Relaxed structures: amorphous Ge40Ga15Sb5S40

A learned potential made each cell by melting and quenching, and set its density. DFT then relaxed only the atoms.

A cell of the glass (12 Ga, 32 Ge, 32 S and 4 Sb atoms), relaxed in r2SCAN-D3:
80
Lattice="12.4579 0 0 0 12.4579 0 0 0 12.4579" pbc="T T T"
S 7.377 10.125 0.328
S 3.391 1.278 0.37
Ge 1.743 2.897 0.557
Ge 11.996 1.662 0.716
S 11.149 9.455 0.652
S 1.04 6.629 0.841
Ge 10.131 5.068 1.433
S 8.333 6.557 1.576
Ga 6.357 5.439 1.755
S 4.515 6.661 1.778
Ge 6.762 1.574 2.039
Ge 7.617 8.804 2.289
Ge 3.978 10.071 2.396
Ge 12.067 6.243 2.477
Ge 1.551 10.469 2.509
Ga 5.019 12.284 2.537
S 2.424 3.94 2.628
Ge 9.98 9.635 2.56
S 9.524 3.516 2.98
Ge 12.073 0.97 3.087
S 6.185 3.53 3.225
Ge 10.314 11.835 3.698
Ge 8.244 0.681 3.761
Ga 4.066 3.182 4.026
Ge 0.691 4.594 4.005
S 6.856 11.371 4.123
Ge 11.347 2.949 4.235
Sb 10.992 7.849 4.228
Ga 4.591 8.517 4.195
Ge 1.499 12.264 4.191
S 3.723 0.89 4.292
Ga 0.955 8.913 4.381
S 6.238 7.004 4.698
S 2.661 7.326 4.779
Ge 8.66 4.535 5.631
Ga 5.405 12.138 5.698
Ge 7.877 2.062 5.79
S 3.959 4.074 6.124
S 4.392 10.178 6.197
Ge 10.689 11.943 6.186
Ge 1.666 4.693 6.449
Ga 5.516 5.875 6.468
Ge 10.707 3.275 6.656
S 8.104 8.81 6.906
S 0.886 9.427 6.857
Sb 0.795 12.378 6.861
S 6.147 1.281 7.009
Ge 2.189 7.232 7.134
S 9.609 1.258 7.172
Ge 0.544 2.587 7.286
S 7.401 5.059 7.647
Ga 5.811 9.194 7.67
Ge 9.775 10.193 7.741
S 10.905 6.536 7.852
S 4.597 7.231 8.053
Ge 11.625 8.631 8.138
Ga 8.674 6.924 8.207
S 3.302 0.162 9.533
S 5.912 10.346 9.527
Ge 0.116 2.339 9.759
S 9.319 10.984 9.831
S 3.894 3.727 9.851
S 1.271 5.863 9.995
S 10.635 3.538 10.105
S 0.088 8.927 10.194
Ge 5.99 5.877 10.394
S 8.25 7.294 10.422
Ga 7.681 9.478 10.6
S 6.748 1.211 10.728
Ga 4.511 1.676 10.657
Ge 1.853 3.865 10.705
Ge 0.106 0.293 11.218
Ga 11.255 10.66 11.188
Ge 12.018 6.645 11.428
Ge 2.424 11.821 11.515
Sb 4.079 7.299 11.893
S 6.315 4.299 12.249
Ge 7.633 2.453 12.333
Ge 10.133 3.139 12.271
Sb 4.731 10.064 12.323

A cell of the glass (12 Ga, 32 Ge, 32 S and 4 Sb atoms), relaxed in r2SCAN-D3:
80
Lattice="12.4579 0 0 0 12.4579 0 0 0 12.4579" pbc="T T T"
S 7.072 0.755 0.05
S 10.286 1.942 0.146
Ge 8.548 10.486 0.148
Ge 4.607 0.423 0.403
S 3.474 5.324 0.732
Ge 0.835 0.541 0.836
Ga 8.178 2.644 0.859
S 4.874 8.506 0.975
S 12.256 5.213 1.238
Ge 0.872 8.732 1.206
Ge 10.878 8.557 1.94
Ge 1.854 10.891 1.895
S 2.108 2.126 2.107
Ga 1.751 4.397 2.065
Ge 11.136 0.89 2.169
Sb 4.532 10.667 2.283
Ge 6.158 6.809 2.426
Sb 9.598 11.132 2.742
S 1.895 7.544 2.868
S 8.325 3.333 2.966
S 7.579 8.381 3.342
Ge 10.44 6.509 3.692
S 7.434 12.095 3.667
Ge 10.328 2.571 3.814
S 0.907 10.912 3.985
S 5.213 2.105 4.058
Ga 3.004 2.4 4.233
S 2.603 4.717 4.271
Ge 11.924 4.429 4.366
Ge 4.672 5.86 4.605
Ga 1.033 8.719 4.571
S 11.271 8.173 5.249
Ga 10.332 10.298 5.172
Ga 7.022 8.598 5.488
Ge 5.565 3.725 5.619
Ge 8.936 5.601 5.773
S 4.949 9.358 5.804
Ge 3.229 11.713 5.808
Ge 7.621 0.035 5.896
S 1.873 1.342 5.863
Ge 9.899 1.235 5.976
S 7.789 3.552 6.164
S 11.396 11.878 6.417
S 8.361 10.227 6.534
Ge 4.076 7.439 6.567
S 1.863 8.202 6.701
S 7.34 6.82 6.843
Sb 11.25 4.674 6.968
Ge 5.292 0.345 7.094
S 10.499 2.446 7.757
Ge 2.182 2.735 7.826
Ge 4.786 2.717 7.752
Ge 2.02 10.414 7.783
Ga 12.088 10.774 8.483
Ga 7.075 3.158 8.6
S 10.896 8.717 8.556
Ga 8.778 9.634 8.887
Ge 4.611 7.693 9.032
S 1.97 0.811 9.109
S 6.033 11.868 9.243
S 4.043 5.598 9.845
Ge 3.036 9.457 9.898
Sb 7.118 7.78 9.975
Ge 7.604 0.929 10.146
Ge 8.024 4.963 10.174
S 11.434 11.961 10.292
S 10.228 4.755 10.389
Ge 9.248 11.513 10.386
Ge 11.337 7.606 10.608
S 4.572 2.401 10.679
S 1.054 3.804 10.728
Ge 4.624 11.087 10.993
Ge 2.336 1.712 11.172
Ge 1.287 8.184 11.245
Ga 2.146 5.853 11.308
Ga 4.899 4.336 11.685
Ge 6.311 9.489 11.927
Ga 11.581 3.849 12.045
S 7.151 4.579 12.304
S 9.753 8.451 12.399

A cell of the glass (12 Ga, 32 Ge, 32 S and 4 Sb atoms), relaxed in r2SCAN-D3:
80
Lattice="12.4579 0 0 0 12.4579 0 0 0 12.4579" pbc="T T T"
S 11.361 5.953 0.017
Ge 3.097 9.226 0.009
Ge 3.379 11.731 0.237
S 5.444 0.197 0.462
S 8.852 10.44 0.536
Ga 8.617 1.959 1.029
S 10.633 2.879 1.001
S 6.748 3.379 0.97
Ga 4.886 8.002 1.17
Ga 7.981 8.409 1.317
Ge 0.844 8.918 1.307
Ga 6.964 11.385 1.525
S 1.44 2.194 2.135
Ge 11.717 6.931 2.05
S 0.025 10.967 2.122
Ga 1.98 12.306 2.131
S 6.244 9.445 2.506
S 8.169 0.576 2.844
Ge 4.986 6.077 2.768
Ga 11.84 3.15 2.852
S 2.873 5.193 2.874
Ge 9.434 7.371 2.972
Ge 6.521 4.193 3.124
Ge 3.121 2.943 3.53
S 12.294 5.276 3.51
Ge 5.501 1.873 3.632
Sb 8.811 5.037 4.132
S 3.035 12.007 4.053
S 1.787 8.242 4.339
Ga 11.709 10.784 4.326
Ga 10.038 0.146 4.413
S 11.095 2.252 4.834
S 5.112 6.938 4.884
Ge 10.129 8.894 4.87
Ge 2.566 6.238 5.147
S 6.597 10.942 5.189
Ge 1.291 11.745 5.479
S 2.264 2.927 5.725
Ge 7.262 6.577 5.912
S 5.724 2.069 6.085
S 11.281 7.36 6.171
Ge 0.395 1.516 6.288
Ge 4.47 9.489 6.295
Ge 0.831 8.844 6.376
Ge 8.361 10.054 6.4
Ga 6.836 0.143 6.703
S 9.148 12.365 6.688
Ge 3.674 1.538 7.108
Ge 3.094 11.536 7.147
S 6.293 5.003 7.438
S 9.921 4.353 7.569
Sb 2.926 7.686 8.016
Sb 6.455 8.839 8.128
Ga 10.544 6.439 8.219
Ge 0.092 3.2 8.302
Ge 8.031 3.726 8.73
S 12.255 10.877 8.697
Ge 5.14 6.444 8.8
S 6.02 12.423 8.887
Ge 1.98 11.261 9.264
S 0.175 6.365 9.378
Sb 2.872 2.736 9.463
S 9.539 7.953 9.547
S 11.35 2.155 9.899
Ge 3.394 9.408 10.024
Ge 6.651 1.888 10.173
Ge 6.042 10.36 10.302
S 8.493 4.792 10.634
Ge 4.385 4.865 10.615
Ge 11.291 11.414 10.645
Ge 8.706 11.081 10.699
Ga 11.328 7.587 10.839
Ge 2.236 0.579 10.911
Ge 0.809 4.786 11.178
S 8.511 0.992 11.324
Ge 12.324 1.058 11.669
S 12.195 9.445 11.729
Ga 6.588 5.007 11.76
S 2.796 5.952 11.785
S 6.646 7.374 12.172

A cell of the glass (12 Ga, 32 Ge, 32 S and 4 Sb atoms), relaxed in r2SCAN-D3:
80
Lattice="12.4579 0 0 0 12.4579 0 0 0 12.4579" pbc="T T T"
Ge 2.625 8.74 0.072
S 3.347 0.247 0.212
Ge 3.396 4.824 0.43
Ga 1.035 1.264 0.512
Ge 4.428 7.083 0.528
S 12.027 11.85 0.469
Ga 9.363 4.006 0.61
S 11.617 4.215 0.649
Ge 8.423 10.116 0.706
S 8.689 1.769 0.973
Ge 12.306 6.394 1.267
Ge 9.967 12.212 1.385
Ge 6.062 10.507 1.6
S 8.325 5.67 1.748
Sb 1.988 9.955 2.382
Sb 10.102 7.446 2.466
Sb 5.701 8.018 2.61
Ge 1.782 1.622 2.858
Sb 3.083 4.015 2.88
Ga 7.494 1.411 2.976
S 5.912 12.253 3.017
Ge 1.426 6.056 3.302
S 12.313 9.095 3.336
Ge 3.178 7.91 3.519
Ge 10.9 0.278 3.616
S 12.162 2.224 3.693
S 6.292 3.135 3.696
Ga 7.747 4.775 3.799
Ge 3.163 12.305 4.295
S 9.807 4.123 4.516
S 8.982 0.756 4.738
Ga 11.913 10.845 4.73
Ge 10.627 6.247 4.908
S 7.058 6.561 4.966
Ge 4.554 5.032 5.432
Ge 0.5 5.988 5.672
Ge 8.667 9.752 5.738
Ge 0.441 3.396 5.795
S 1.319 11.642 5.776
Ge 3.585 8.475 5.854
S 5.345 9.844 6.008
Ga 9.556 2.521 6.169
Ge 8.772 7.27 6.2
S 3.994 1.331 6.313
Ge 2.883 3.362 6.45
S 10.883 10.096 6.587
Ge 1.847 9.764 6.993
Ge 6.607 4.321 7.1
S 3.849 6.596 7.061
S 11.59 2.079 7.185
Ge 12.281 8.311 7.425
S 7.919 2.561 7.644
S 7.831 10.622 7.757
S 7.827 6.282 8.093
Ge 6.063 9.051 8.098
Ga 3.56 0.373 8.313
Ge 2.989 4.145 8.832
S 2.763 10.784 8.809
S 11.41 5.156 9.023
S 5.325 3.888 9.061
Ge 10.788 2.916 9.481
S 5.543 0.526 9.578
Ga 9.505 6.077 9.615
Ga 9.166 10.398 9.591
S 10.731 11.976 9.571
S 2.487 1.965 9.7
Ge 12.138 8.755 9.995
Ge 5.538 10.714 10.122
S 9.892 8.284 10.402
Ge 0.169 11.226 10.555
S 8.457 4.444 10.942
Ga 6.177 4.91 10.928
Ga 1.834 4.992 10.955
S 5.609 7.06 11.041
Ga 4.287 1.637 11.147
Ge 0.387 2.981 11.215
S 7.668 11.073 11.17
Ge 0.889 7.234 11.503
Ge 4.264 10.632 12.235
S 5.217 3.382 12.419

A cell of the glass (12 Ga, 32 Ge, 32 S and 4 Sb atoms), relaxed in r2SCAN-D3:
80
Lattice="12.4579 0 0 0 12.4579 0 0 0 12.4579" pbc="T T T"
S 12.016 11.528 0.18
Sb 3.691 4.88 0.252
Ge 2.632 9.647 0.45
Ge 10.847 4.034 0.907
S 8.737 0.122 1.005
Ga 7.277 1.933 1.203
Ge 1.727 3.185 1.209
Ge 9.73 7.128 1.157
Ga 8.524 10.298 1.31
S 6.753 8.999 1.798
Ge 1.155 11.132 1.776
Sb 3.576 7.248 1.943
Ge 12.086 7.571 2.036
S 8.927 3.318 2.193
Ge 7.817 5.599 2.253
Ge 1.694 1.01 2.501
S 5.448 1.802 2.511
Ge 0.178 4.464 2.669
S 11.801 1.167 2.94
Ge 12.046 9.711 3.2
S 9.866 10.406 3.224
Ge 9.494 0.288 3.298
Ge 1.446 6.469 3.377
S 3.654 10.129 3.573
Ge 5.418 6.16 3.661
Ga 5.871 9.693 3.744
Ge 11.634 2.93 4.334
S 9.055 5.778 4.295
Ga 6.001 0.903 4.448
Sb 3.385 4.626 4.542
S 7.033 11.385 4.729
Ga 2.148 0.835 4.915
Ge 8.536 7.979 5.002
Ga 9.415 3.653 5.177
S 6.023 7.836 5.176
S 11.767 8.881 5.358
Ge 1.287 7.851 5.49
S 7.58 2.243 5.724
Ge 3.065 9.858 5.749
S 1.352 11.424 5.89
S 4.212 1.207 5.973
S 0.568 2.322 6.102
S 10.296 12.004 6.266
S 0.626 5.971 6.829
Ge 8.55 0.662 7.109
Ge 2.707 4.958 7.101
Ge 4.14 11.647 7.234
Ga 11.816 0.781 7.382
Ga 8.724 7.537 7.494
Ge 9.711 4.156 7.583
S 7.726 5.389 7.901
S 4.133 6.64 7.901
Ge 6.605 11.627 8.017
S 7.106 9.361 8.311
S 9.829 2.045 8.545
Ge 2.515 2.958 8.618
S 1.562 9.15 8.642
Ge 11.607 5.46 8.671
Ge 11.703 9.832 8.847
S 10.575 7.442 8.994
Ga 2.326 11.363 9.037
S 4.859 3.362 9.067
Ga 5.746 5.483 9.212
S 0.298 0.029 9.258
Ge 3.335 7.904 9.786
S 6.795 0.001 10.145
Ge 0.87 4.364 10.151
Ga 5.887 8.909 10.31
Ga 5.425 1.868 10.768
S 6.149 6.743 11.005
Ge 1.978 6.291 11.187
Ge 3.587 11.326 11.196
Ge 11.675 9.662 11.425
S 3.439 1.147 11.544
Sb 12.358 2.471 11.807
S 6.96 3.079 11.805
Ge 5.949 10.907 11.763
S 10.194 5.62 11.961
S 9.46 8.988 12.105
Ge 0.788 8.063 12.388

A cell of the glass (12 Ga, 32 Ge, 32 S and 4 Sb atoms), relaxed in r2SCAN-D3:
80
Lattice="12.4579 0 0 0 12.4579 0 0 0 12.4579" pbc="T T T"
Ge 3.279 4.506 0.503
Ge 0.487 7.95 0.501
Ge 7.78 8.963 0.463
Ge 4.518 2.324 0.652
Ge 4.367 6.654 0.746
Ga 9.971 1.527 0.829
S 12.028 1.189 1.734
Ga 9.67 5.255 1.697
Ge 6.398 7.422 1.854
Ge 11 7.382 1.854
Ge 2.658 7.901 1.945
S 3.725 9.926 1.942
Ge 12.12 11.107 1.919
S 3.374 1.07 2.019
S 8.087 1.381 1.998
S 1.781 4.568 2.188
S 7.47 5.495 2.28
Sb 9.519 9.836 2.337
Ga 2.612 2.806 3.255
Ge 5.465 9.391 3.276
Ge 8.578 12.255 3.476
S 10.433 3.958 3.594
S 12.066 7.151 3.822
S 0.688 10.537 3.799
Ga 11.565 1.914 3.852
Ga 6.609 11.277 4.407
S 4.408 3.758 4.49
Sb 2.308 7.773 4.636
Ge 9.275 8.939 4.789
S 1.134 2.153 4.863
S 4.66 0.017 5.071
Ge 10.502 0.111 5.092
Ge 11.236 5.456 5.149
S 4.493 8.818 5.362
Ge 11.447 10.258 5.383
Ge 3.053 5.324 5.612
Ge 7.995 3.509 5.68
Ga 0.836 4.236 5.906
Ga 9.231 6.741 5.879
S 7.271 5.669 6.043
S 7.741 10.054 5.989
Ga 4.525 2.102 6.131
Ga 3.928 10.821 6.512
S 1.712 11.156 7.016
S 6.466 2.498 7.298
S 10.325 0.566 7.408
S 9.845 3.808 7.379
S 4.231 5.847 7.611
Ge 2.82 2.268 7.905
S 0.818 3.416 8.031
S 9.749 7.558 8.079
Ge 10.715 10.778 8.218
S 5.3 10.743 8.304
Ga 5.75 4.238 8.609
Ge 2.198 0.092 8.69
Sb 1.394 8.285 8.742
Ge 11.086 2.344 8.834
Ga 9.573 5.448 8.956
S 8.461 10.753 8.988
Ge 7.796 8.442 9.317
Ge 2.843 6.162 9.61
Ge 3.979 3.116 9.854
S 7.466 5.096 9.946
Ge 3.986 11.492 9.943
S 0.553 0.648 10.114
S 11.36 5.314 10.361
S 7.207 1.426 10.512
Ge 12.247 7.333 10.649
Ge 11.833 11.187 10.559
Sb 4.676 7.698 10.814
Ge 2.75 9.519 10.783
Ge 4.955 1.158 10.93
Ge 1.958 4.106 10.881
Ga 8.064 11.773 10.965
S 9.087 8.076 11.374
Ge 7.347 3.558 11.894
S 10.099 12.112 11.913
S 6.545 10.682 12.216
Ge 0.917 10.31 12.334
S 9.705 3.619 12.375
